Relaxed structures: AgZn2AlSe4

In AgZn2AlSe4, a fraction x of the Al atoms was replaced by Ga. Every composition used one cell of 16 atoms with 2 of these sites, and the atoms and the lattice relaxed.

AgZn2AlSe4 (Fmm2), relaxed in HSE06 (VASP):
{"group": "Fmm2", "cell": {"a": 8.251, "b": 8.252, "c": 11.229}, "sites": [["Ag", "4a", 0, 0, 0.9999], ["Al", "4a", 0, 0, 0.5], ["Se", "8c", 0, 0.2321, 0.3722], ["Se", "8d", 0.2322, 0, 0.6279], ["Zn", "8b", 0.25, 0.25, 0.25]]}

AgZn2AlSe4 (Fmm2), relaxed in PBEsol (VASP):
{"group": "Fmm2", "cell": {"a": 8.145, "b": 8.147, "c": 11.21}, "sites": [["Ag", "4a", 0, 0, 0.0001], ["Al", "4a", 0, 0, 0.5], ["Se", "8c", 0, 0.2362, 0.3718], ["Se", "8d", 0.2361, 0, 0.6282], ["Zn", "8b", 0.25, 0.25, 0.25]]}

AgZn2AlSe4 (Fmm2), relaxed in r2SCAN (VASP):
{"group": "Fmm2", "cell": {"a": 8.213, "b": 8.217, "c": 11.207}, "sites": [["Ag", "4a", 0, 0, 0.0005], ["Al", "4a", 0, 0, 0.4998], ["Se", "8c", 0, 0.233, 0.3717], ["Se", "8d", 0.2326, 0, 0.6284], ["Zn", "8b", 0.25, 0.25, 0.2498]]}

AgZn2AlSe4 (Fmm2), relaxed in optPBE-vdW (VASP):
{"group": "Fmm2", "cell": {"a": 8.35, "b": 8.351, "c": 11.358}, "sites": [["Ag", "4a", 0, 0, 0], ["Al", "4a", 0, 0, 0.5], ["Se", "8c", 0, 0.2328, 0.3723], ["Se", "8d", 0.2329, 0, 0.6277], ["Zn", "8b", 0.25, 0.25, 0.25]]}

Ag2Zn4AlGaSe8 (Amm2), relaxed in PBEsol (VASP):
{"group": "Amm2", "cell": {"a": 8.157, "b": 8.155, "c": 11.204}, "sites": [["Ag", "2a", 0, 0, 0.0003], ["Ag", "2b", 0.5, 0, 0.4999], ["Al", "2b", 0.5, 0, 0], ["Ga", "2a", 0, 0, 0.4999], ["Se", "4c", 0.2377, 0, 0.3711], ["Se", "4c", 0.2638, 0, 0.8719], ["Se", "4d", 0, 0.2376, 0.6288], ["Se", "4e", 0.5, 0.2362, 0.1282], ["Zn", "8f", 0.25, 0.2496, 0.75]]}

Ag2Zn4AlGaSe8 (Amm2), relaxed in r2SCAN (VASP):
{"group": "Amm2", "cell": {"a": 8.226, "b": 8.223, "c": 11.21}, "sites": [["Ag", "2a", 0, 0, 0.0002], ["Ag", "2b", 0.5, 0, 0.5007], ["Al", "2b", 0.5, 0, 0.9998], ["Ga", "2a", 0, 0, 0.4998], ["Se", "4c", 0.2351, 0, 0.3709], ["Se", "4c", 0.2671, 0, 0.8716], ["Se", "4d", 0, 0.2348, 0.6292], ["Se", "4e", 0.5, 0.2326, 0.1284], ["Zn", "8f", 0.25, 0.2497, 0.7498]]}

Ag2Zn4AlGaSe8 (Amm2), relaxed in optPBE-vdW (VASP):
{"group": "Amm2", "cell": {"a": 8.362, "b": 8.361, "c": 11.383}, "sites": [["Ag", "2a", 0, 0, 0.9997], ["Ag", "2b", 0.5, 0, 0.5005], ["Al", "2b", 0.5, 0, 0.9998], ["Ga", "2a", 0, 0, 0.5001], ["Se", "4c", 0.2359, 0, 0.3712], ["Se", "4c", 0.2673, 0, 0.8723], ["Se", "4d", 0, 0.2358, 0.629], ["Se", "4e", 0.5, 0.2328, 0.1274], ["Zn", "8f", 0.2504, 0.2497, 0.75]]}

AgZn2GaSe4 (Fmm2), relaxed in HSE06 (VASP):
{"group": "Fmm2", "cell": {"a": 8.269, "b": 8.272, "c": 11.252}, "sites": [["Ag", "4a", 0, 0, 0.9999], ["Ga", "4a", 0, 0, 0.5], ["Se", "8c", 0, 0.2341, 0.3714], ["Se", "8d", 0.2341, 0, 0.6287], ["Zn", "8b", 0.25, 0.25, 0.25]]}

AgZn2GaSe4 (Fmm2), relaxed in PBEsol (VASP):
{"group": "Fmm2", "cell": {"a": 8.163, "b": 8.166, "c": 11.198}, "sites": [["Ag", "4a", 0, 0, 0.0001], ["Ga", "4a", 0, 0, 0.4999], ["Se", "8c", 0, 0.2378, 0.3712], ["Se", "8d", 0.2377, 0, 0.6288], ["Zn", "8b", 0.25, 0.25, 0.25]]}

AgZn2GaSe4 (Fmm2), relaxed in r2SCAN (VASP):
{"group": "Fmm2", "cell": {"a": 8.232, "b": 8.235, "c": 11.215}, "sites": [["Ag", "4a", 0, 0, 0.0004], ["Ga", "4a", 0, 0, 0.4999], ["Se", "8c", 0, 0.235, 0.3709], ["Se", "8d", 0.2348, 0, 0.6292], ["Zn", "8b", 0.25, 0.25, 0.2498]]}

AgZn2GaSe4 (Fmm2), relaxed in optPBE-vdW (VASP):
{"group": "Fmm2", "cell": {"a": 8.37, "b": 8.372, "c": 11.409}, "sites": [["Ag", "4a", 0, 0, 0.0001], ["Ga", "4a", 0, 0, 0.5], ["Se", "8c", 0, 0.2358, 0.3711], ["Se", "8d", 0.2358, 0, 0.6288], ["Zn", "8b", 0.25, 0.25, 0.25]]}
